Relaxed surfaces of BiAsO4 (P21/m)

Miller indices refer to the conventional cell with roughly a = 5.1 Å, b = 7.2 Å, c = 4.8 Å, beta = 97.0°. A slab's termination, or an adsorbate's site, needn't be the most stable one. Unless it was free, the lattice is the bulk crystal's, which may come from another functional.

A (010) slab (4 As, 4 Bi and 16 O atoms), relaxed in PBEsol:
24
Lattice="4.822 0 0 -0.6068 5.0079 0 0 0 27.979" pbc="T T F"
O 3.503 4.127 7.243
O 3.273 1.556 8.536
As 2.812 3.199 8.478
Bi 0.463 0.556 8.58
O 1.134 3.22 8.568
O 3.503 4.099 9.822
O 0.674 0.966 10.867
As 1.309 1.909 12.145
O 2.993 2.02 12.126
O 0.797 3.535 12.146
Bi 3.587 4.375 12.165
O 0.701 0.989 13.445
O 3.514 4.019 14.534
Bi 0.628 0.633 15.814
O 3.418 1.473 15.833
As 2.906 3.099 15.834
O 1.222 2.988 15.853
O 3.542 4.041 17.112
O 0.713 0.909 18.157
O 3.082 1.788 19.411
O 0.943 3.452 19.443
Bi 3.752 4.452 19.399
As 1.403 1.808 19.501
O 0.712 0.881 20.735

A (101) slab (8 As, 8 Bi and 32 O atoms), relaxed in PBEsol:
48
Lattice="7.2888 0 0 0 7.3858 0 0 0 28.0407" pbc="T T F"
O 1.822 5.774 7.522
O 1.822 1.284 7.573
As 1.822 7.179 8.39
Bi 1.822 3.323 8.501
O 4.09 3.373 8.702
O 6.843 3.373 8.702
O 0.532 7.231 9.576
O 3.113 7.231 9.576
As 5.467 3.201 9.653
Bi 5.467 6.974 10.057
O 5.467 1.723 10.572
O 1.822 2.394 10.567
O 1.822 5.028 10.829
O 5.467 4.36 10.936
Bi 1.822 7.148 11.48
As 1.822 3.611 11.77
O 4.202 6.895 11.938
O 6.731 6.895 11.938
O 0.521 3.436 12.842
O 3.124 3.436 12.842
Bi 5.467 3.23 13.022
As 5.467 6.747 13.104
O 1.822 5.942 13.772
O 5.467 5.252 13.901
O 1.822 1.242 14.14
O 5.467 0.552 14.268
As 1.822 7.133 14.937
Bi 1.822 3.264 15.019
O 4.165 3.058 15.199
O 6.768 3.058 15.199
O 0.558 6.985 16.102
O 3.087 6.985 16.102
As 5.467 2.883 16.27
Bi 5.467 6.732 16.561
O 1.822 2.133 17.105
O 5.467 1.466 17.212
O 5.467 4.1 17.474
O 1.822 4.77 17.468
Bi 1.822 6.905 17.984
As 1.822 3.293 18.388
O 4.176 6.649 18.465
O 6.757 6.649 18.465
O 0.446 3.12 19.338
O 3.199 3.12 19.338
Bi 5.467 3.171 19.54
As 5.467 6.7 19.651
O 5.467 0.72 20.519
O 5.467 5.21 20.467

A (100) slab (6 As, 6 Bi and 24 O atoms), relaxed in PBEsol:
36
Lattice="4.822 0 0 0 7.2888 0 0 0 28.1984" pbc="T T F"
O 0.923 0.43 7.337
O 0.923 3.215 7.337
Bi 0.813 5.467 7.317
O 3.53 5.467 7.941
As 1.35 1.822 8.205
O 3.029 1.822 8.529
O 1.316 5.467 9.396
As 3.027 5.467 9.591
O 0.761 1.822 9.839
O 3.548 4.162 10.511
O 3.548 6.771 10.511
Bi 3.6 1.822 10.663
Bi 0.065 5.467 12.35
O 0.163 0.509 12.516
O 0.163 3.135 12.516
O 2.857 5.467 13.12
As 0.69 1.822 13.446
O 2.379 1.822 13.663
O 0.623 5.467 14.536
As 2.312 5.467 14.753
O 0.145 1.822 15.078
O 2.838 4.153 15.682
O 2.838 6.78 15.682
Bi 2.936 1.822 15.849
Bi 4.223 5.467 17.535
O 4.276 0.518 17.687
O 4.276 3.127 17.687
O 2.24 5.467 18.36
As 4.796 1.822 18.607
O 1.685 1.822 18.803
O 4.795 5.467 19.67
As 1.652 5.467 19.993
O 4.294 1.822 20.257
Bi 2.189 1.822 20.881
O 2.079 4.074 20.861
O 2.079 6.859 20.861

A (20-1) slab (10 As, 10 Bi and 40 O atoms), relaxed in PBEsol:
60
Lattice="7.2888 0 0 0 10.332 0 0 0 26.8611" pbc="T T F"
O 5.467 7.668 7.359
Bi 5.467 5.448 7.971
O 0.443 5.559 7.962
O 3.201 5.559 7.962
O 1.822 8.043 7.995
As 1.822 6.385 8.437
As 5.467 8.242 8.939
O 4.165 9.244 9.413
O 6.768 9.244 9.413
O 5.467 3.762 9.553
O 5.467 6.734 9.795
Bi 1.822 9.183 9.891
Bi 5.467 0.897 10.24
O 1.822 3.684 10.19
O 1.822 6.691 10.193
O 0.532 1.12 10.273
O 3.112 1.12 10.273
As 1.822 2.105 10.791
As 5.467 4.012 11.228
O 4.18 4.966 11.825
O 6.753 4.966 11.825
O 5.467 2.458 11.92
Bi 1.822 5.229 11.867
O 5.467 9.835 11.909
O 1.822 2.41 12.486
O 1.822 9.676 12.522
Bi 5.467 6.881 12.624
O 0.515 7.217 12.746
O 3.13 7.217 12.746
As 1.822 8.158 13.282
As 5.467 10.185 13.579
O 4.159 0.794 14.115
O 6.774 0.794 14.115
Bi 1.822 1.13 14.237
O 5.467 8.667 14.339
O 5.467 5.601 14.375
O 1.822 5.553 14.941
Bi 5.467 2.782 14.994
O 0.536 3.045 15.036
O 3.109 3.045 15.036
O 1.822 8.508 14.952
As 1.822 3.999 15.634
As 5.467 5.906 16.07
O 4.177 6.891 16.588
O 6.757 6.891 16.588
Bi 1.822 7.114 16.621
O 5.467 1.32 16.668
O 5.467 4.327 16.671
Bi 5.467 9.16 16.97
O 1.822 1.277 17.066
O 1.822 4.249 17.308
O 0.521 9.099 17.448
O 3.124 9.099 17.448
As 1.822 10.101 17.922
As 5.467 1.625 18.424
O 4.087 2.452 18.899
O 6.846 2.452 18.899
Bi 1.822 2.563 18.89
O 5.467 10.3 18.866
O 1.822 0.343 19.502

A (30-1) slab (14 As, 14 Bi and 56 O atoms), relaxed in PBEsol:
84
Lattice="7.2888 0 0 0 14.7362 0 0 0 27.1049" pbc="T T F"
O 5.467 12.477 7.283
Bi 5.467 10.201 7.523
O 0.442 10.292 7.549
O 3.202 10.292 7.549
O 1.822 12.728 7.995
As 1.822 11.017 8.168
O 5.467 8.276 8.868
As 5.467 12.785 8.94
O 0.433 5.75 9.094
O 3.212 5.75 9.094
Bi 5.467 5.577 9.156
O 1.822 8.151 9.503
O 5.467 11.152 9.525
O 4.163 13.689 9.572
O 6.77 13.689 9.572
As 1.822 6.453 9.745
O 1.822 11.045 9.949
Bi 1.822 13.537 10.043
O 5.467 3.807 10.44
As 5.467 8.35 10.564
Bi 5.467 0.818 10.695
O 0.532 0.991 10.775
O 3.112 0.991 10.775
O 5.467 6.686 10.995
O 1.822 3.53 11.091
O 4.173 9.159 11.302
O 6.76 9.159 11.302
As 1.822 1.88 11.447
Bi 1.822 9.318 11.366
O 1.822 6.448 11.489
O 5.467 13.938 12.136
As 5.467 3.8 12.163
Bi 5.467 10.96 12.432
O 5.467 2.136 12.536
O 0.508 11.216 12.584
O 3.137 11.216 12.584
O 1.822 13.664 12.763
O 4.161 4.611 12.874
O 6.772 4.611 12.874
Bi 1.822 4.858 12.936
O 1.822 1.914 13.167
As 1.822 12.037 13.261
As 5.467 14.032 13.844
O 5.467 9.419 13.938
Bi 5.467 6.475 14.169
O 0.517 6.721 14.231
O 3.128 6.721 14.231
O 5.467 12.404 14.342
O 4.152 0.116 14.521
O 6.781 0.116 14.521
O 1.822 9.196 14.569
Bi 1.822 0.372 14.673
As 1.822 7.533 14.942
O 1.822 12.131 14.969
O 5.467 4.885 15.615
Bi 5.467 2.015 15.739
As 5.467 9.453 15.658
O 0.529 2.173 15.803
O 3.115 2.173 15.803
O 5.467 7.803 16.014
O 1.822 4.646 16.11
O 4.176 10.341 16.33
O 6.757 10.341 16.33
Bi 1.822 10.515 16.41
As 1.822 2.982 16.541
O 1.822 7.525 16.665
Bi 5.467 12.532 17.062
O 5.467 0.287 17.156
As 5.467 4.879 17.36
O 0.518 12.38 17.533
O 3.126 12.38 17.533
O 1.822 0.181 17.58
O 5.467 3.182 17.602
Bi 1.822 5.756 17.949
O 4.077 5.583 18.011
O 6.856 5.583 18.011
O 1.822 3.056 18.237
As 1.822 13.284 18.165
As 5.467 0.315 18.937
O 5.467 13.341 19.11
O 4.087 1.04 19.556
O 6.847 1.04 19.556
Bi 1.822 1.131 19.581
O 1.822 13.592 19.822

A (12-1) slab (8 As, 8 Bi and 32 O atoms), relaxed in PBEsol:
48
Lattice="6.5458 0 0 0.3355 10.3713 0 0 0 26.5425" pbc="T T F"
O 5.361 0.387 7.227
O 2.85 1.883 7.313
As 4.117 1.152 8.094
Bi 0.665 1.101 8.451
O 5.241 2.167 9.024
O 3.275 0.165 9.249
O 1.094 2.953 9.702
O 3.442 4.681 9.66
O 2.301 8.088 9.77
O 6.679 9.937 9.913
As 2.267 3.889 10.555
Bi 5.372 3.737 10.711
As 1.187 8.882 10.75
Bi 4.15 9.052 10.759
O 1.165 4.853 11.43
O 3.27 2.926 11.595
O 6.705 7.91 11.681
O 2.275 9.863 11.68
O 6.313 2.234 12.162
O 4.265 0.261 12.383
O 5.307 5.516 12.357
O 3.109 7.299 12.47
As 5.428 1.223 13.193
Bi 0.833 6.335 13.163
As 4.223 6.397 13.349
Bi 2.272 1.286 13.379
O 6.542 0.321 14.072
O 4.344 2.104 14.186
O 5.386 7.36 14.16
O 3.338 5.386 14.38
O 6.381 4.695 14.948
O 1.165 8.129 14.863
O 3.282 10.082 14.862
O 1.94 2.767 15.112
Bi 4.279 3.883 15.832
Bi 5.836 8.94 15.783
As 2.253 9.11 15.792
As 0.838 3.732 15.987
O 3.308 8.054 16.629
O 2.011 4.668 16.841
O 1.14 9.904 16.772
O 6.209 2.939 16.882
O 6.376 7.456 17.294
O 4.41 5.454 17.518
Bi 2.44 6.519 18.092
As 5.534 6.469 18.449
O 0.255 5.738 19.23
O 4.289 7.234 19.316

A (10-2) slab (10 As, 10 Bi and 40 O atoms), relaxed in PBEsol:
60
Lattice="7.2888 0 0 0 10.646 0 0 0 27.8259" pbc="T T F"
O 1.822 7.094 6.995
As 1.822 6.671 8.552
O 5.467 0.679 9.145
Bi 5.467 5.079 9.061
O 0.551 5.544 9.063
O 3.094 5.544 9.063
O 1.822 1.524 9.479
O 4.208 3.286 9.564
O 6.725 3.286 9.564
O 1.822 7.992 9.652
As 5.467 2.136 9.938
Bi 1.822 3.925 10.083
As 1.822 0.687 10.913
O 5.467 5.355 11.168
Bi 5.467 9.995 11.216
O 0.544 10.22 11.214
O 3.1 10.22 11.214
O 5.467 1.708 11.593
O 4.167 7.808 11.714
O 6.766 7.808 11.714
O 1.822 5.65 11.752
Bi 1.822 8.238 11.753
O 1.822 1.969 12.074
As 5.467 6.802 12.133
As 1.822 5.096 13.366
O 5.467 9.919 13.479
Bi 5.467 3.722 13.569
O 0.525 4.021 13.603
O 3.12 4.021 13.603
O 5.467 6.16 13.691
O 1.822 10.229 14.135
O 4.169 1.722 14.223
O 6.764 1.722 14.223
Bi 1.822 2.021 14.256
O 1.822 6.47 14.347
As 5.467 0.647 14.46
As 1.822 9.587 15.693
O 5.467 3.774 15.752
O 5.467 0.093 16.074
Bi 5.467 8.151 16.073
O 0.523 8.58 16.112
O 3.122 8.58 16.112
O 1.822 4.035 16.233
O 4.188 6.169 16.612
O 6.745 6.169 16.612
Bi 1.822 6.394 16.61
O 1.822 0.387 16.658
As 5.467 5.056 16.913
Bi 5.467 1.818 17.743
As 1.822 3.607 17.888
O 5.467 8.397 18.174
O 0.564 2.457 18.262
O 3.081 2.457 18.262
O 5.467 4.219 18.347
O 1.822 5.064 18.681
O 4.195 0.199 18.763
O 6.738 0.199 18.763
Bi 1.822 0.664 18.765
As 5.467 9.718 19.274
O 5.467 9.295 20.831

A (10-1) slab (6 As, 6 Bi and 24 O atoms), relaxed in PBEsol with the first 12 atoms held:
36
Lattice="6.5458 0 0 0 7.2888 0 0 0 25.1412" pbc="T T F"
O 6.332 5.467 10.919
O 6.172 1.822 11.568
As 5.413 5.467 12.357
O 4.307 4.174 12.48
Bi 2.22 5.467 12.518
O 4.307 6.759 12.48
Bi 3.99 1.822 12.624
O 1.903 0.529 12.661
O 1.903 3.115 12.661
As 0.798 1.822 12.784
O 0.038 5.467 13.574
O 6.424 1.822 14.222
O 3.43 5.467 7.487
O 2.873 1.822 7.883
As 2.284 5.467 8.715
O 1.191 4.141 8.764
Bi 5.381 5.467 8.849
O 1.191 6.793 8.764
O 5.264 0.53 8.879
O 5.264 3.114 8.879
As 4.17 1.822 8.972
Bi 1.049 1.822 9.206
O 3.332 5.467 10.103
O 3.226 1.822 10.45
O 2.984 5.467 14.691
O 2.878 1.822 15.038
Bi 5.161 5.467 15.935
As 2.041 5.467 16.169
Bi 0.83 1.822 16.293
O 0.946 4.175 16.262
O 0.946 6.758 16.262
O 5.019 0.496 16.377
As 3.926 1.822 16.426
O 5.019 3.148 16.377
O 3.338 5.467 17.259
O 2.781 1.822 17.654

A (311) slab (14 As, 14 Bi and 56 O atoms), relaxed in PBEsol:
84
Lattice="8.7395 0 0 0.4231 13.5316 0 0 0 26.8757" pbc="T T F"
O 5.292 4.029 7.936
O 8.412 2.913 8.13
Bi 7.396 4.812 8.14
O 4.353 1.4 8.215
O 0.385 6.142 8.584
As 4.27 3.002 8.795
O 2.781 3.759 9.111
O 1.031 0.644 9.22
O 2.607 7.615 9.17
As 0.064 1.968 9.497
O 5.718 6.92 9.509
Bi 4.502 8.719 9.539
As 1.22 6.913 9.829
Bi 5.338 0.542 10.118
O 6.318 9.978 10.054
O 7.338 1.459 10.258
O 7.023 4.697 10.255
O 4.792 2.619 10.432
O 8.981 8.083 10.606
O 8.473 11.534 10.651
O 0.594 2.971 10.784
As 5.964 5.908 10.874
O 2.991 10.595 10.946
Bi 1.672 12.496 10.996
O 1.559 5.87 11.165
As 7.163 10.681 11.327
Bi 2.604 3.988 11.371
O 3.371 0.171 11.568
O 4.554 5.307 11.559
O 4.254 8.361 11.634
O 6.159 11.797 12.147
O 6.737 6.619 12.195
As 3.27 9.6 12.313
O 5.72 1.094 12.367
Bi 7.633 2.694 12.485
O 0.161 0.862 12.569
O 7.588 9.636 12.638
Bi 8.67 7.761 12.758
As 4.182 0.708 12.969
O 1.901 8.978 13.066
O 0.774 3.746 13.239
O 1.503 12.03 13.187
O 4.072 10.288 13.637
O 3.343 2.003 13.688
O 2.945 5.055 13.81
As 0.664 13.325 13.906
Bi 4.915 6.272 14.118
O 5.998 4.397 14.238
O 4.685 13.171 14.307
Bi 5.952 11.339 14.391
O 7.865 12.939 14.508
As 1.575 4.433 14.563
O 7.426 2.236 14.729
O 6.848 7.415 14.68
O 0.592 5.672 15.242
O 1.052 0.33 15.308
O 0.292 8.726 15.317
As 6.422 3.352 15.549
Bi 2.242 10.045 15.505
O 3.287 8.163 15.71
Bi 3.174 1.537 15.88
O 1.855 3.438 15.929
As 7.621 8.126 16.001
O 4.252 11.062 16.091
O 5.112 2.499 16.224
O 4.604 5.95 16.27
O 8.793 11.414 16.444
O 6.562 9.336 16.621
O 6.247 12.574 16.618
O 7.268 4.055 16.822
Bi 8.247 13.491 16.758
As 3.625 7.12 17.047
Bi 0.344 5.314 17.337
O 7.868 7.113 17.367
As 4.782 12.065 17.379
O 2.239 6.418 17.706
O 3.815 13.39 17.656
O 2.065 10.274 17.765
As 0.576 11.031 18.081
O 4.461 7.891 18.292
Bi 6.19 9.221 18.736
O 5.173 11.12 18.746
O 0.493 12.633 18.661
O 8.293 10.004 18.939

A (211) slab (12 As, 12 Bi and 48 O atoms), relaxed in PBEsol:
72
Lattice="8.7395 0 0 3.0836 9.908 0 0 0 28.1449" pbc="T T F"
O 4.29 0.862 8.091
O 8.417 2.457 8.178
O 5.297 3.485 8.154
Bi 7.348 4.3 8.499
As 4.246 2.376 8.866
O 4.055 9.9 8.863
O 9.069 5.596 9.14
O 2.778 3.126 9.283
As 8.787 1.277 9.353
O 2.468 7.056 9.944
Bi 8.371 9.652 9.861
O 7.292 0.729 10.048
O 5.697 6.166 10.116
O 4.758 1.785 10.444
As 9.897 6.131 10.506
Bi 4.369 8.005 10.461
O 7.028 3.873 10.597
O 9.349 2.032 10.795
O 6.465 9.113 11.236
As 5.957 5.009 11.341
O 8.889 7.132 11.464
Bi 2.621 2.983 11.557
O 1.582 4.904 11.626
O 4.558 4.305 11.967
O 5.7 0.018 12.128
O 3.094 9.571 12.228
Bi 7.604 1.554 12.329
O 4.216 7.245 12.557
As 7.241 9.486 12.727
O 6.692 5.549 12.773
O 9.488 2.533 13.312
As 3.284 8.369 13.444
O 3.296 0.75 13.57
Bi 8.656 6.438 13.632
O 7.41 8.213 13.854
O 2.975 3.717 14.079
O 10.61 7.697 14.066
O 6.175 3.202 14.291
Bi 4.929 4.977 14.513
O 7.206 0.756 14.575
As 1.562 3.046 14.701
O 4.097 8.881 14.833
As 6.345 1.929 15.418
O 6.893 5.866 15.372
O 9.369 4.169 15.587
Bi 5.981 9.861 15.816
O 1.752 1.844 15.917
O 4.802 1.489 16.017
O 9.027 7.109 16.178
O 3.264 6.51 16.519
Bi 10.965 8.431 16.588
O 4.697 4.283 16.681
As 7.628 6.406 16.803
O 7.12 2.302 16.909
O 4.237 9.383 17.349
O 6.558 7.541 17.548
As 3.689 5.284 17.639
Bi 9.216 3.41 17.684
O 8.828 9.629 17.701
O 7.888 5.249 18.028
O 3.21 0.777 18.097
O 2.378 4.358 18.201
Bi 5.214 1.762 18.284
As 1.714 0.23 18.792
O 10.807 8.288 18.862
O 4.516 5.819 19.005
O 0.791 1.515 19.282
As 9.34 9.038 19.278
Bi 6.237 7.114 19.646
O 8.289 7.929 19.991
O 5.169 8.958 19.967
O 6.212 0.645 20.053
